Relaxed structures: Pm-3m YZn(110) on P4/mmm TaRu(101)

3 cells of YZn(110) on 4 of TaRu(101), with [1-11] along [010]; the film is strained by +4.5% and −1.1% in the plane and −1.3% along its normal. The learned potential PET-MAD placed the film on the substrate, for up to three pairs of terminations. DFT then relaxed up to 6 Å on each side of the interface, with the rest of the substrate held and the rest of the film rigid, and the same atoms of each slab alone.

The strained slab of Pm-3m YZn(110) alone (15 Y and 15 Zn atoms), relaxed in r2SCAN+rVV10:
30
Lattice="6.0837 0 0 0 9.0917 0 0 0 23.04" pbc="T T F"
Y 1.045 0.023 6.607
Y 3.065 3.059 6.604
Y 5.111 6.084 6.609
Zn 4.085 0.005 6.665
Zn 0.025 3.043 6.666
Zn 2.068 6.082 6.666
Zn 2.049 1.542 9.012
Zn 4.076 4.57 9.011
Zn 0.023 7.601 9.015
Y 5.083 1.53 9.066
Y 1.031 4.559 9.073
Y 3.06 7.589 9.072
Y 1.031 0.024 11.527
Zn 4.073 0.024 11.527
Zn 0.017 3.055 11.527
Y 3.059 3.055 11.527
Zn 2.045 6.085 11.527
Y 5.087 6.085 11.527
Zn 2.051 1.54 14.032
Y 5.092 1.542 13.986
Y 1.036 4.572 13.986
Zn 4.079 4.57 14.032
Zn 0.024 7.601 14.032
Y 3.064 7.603 13.986
Y 1.034 0.019 16.436
Zn 4.079 0.02 16.383
Y 3.062 3.05 16.436
Zn 0.024 3.05 16.383
Zn 2.051 6.081 16.383
Y 5.09 6.08 16.436
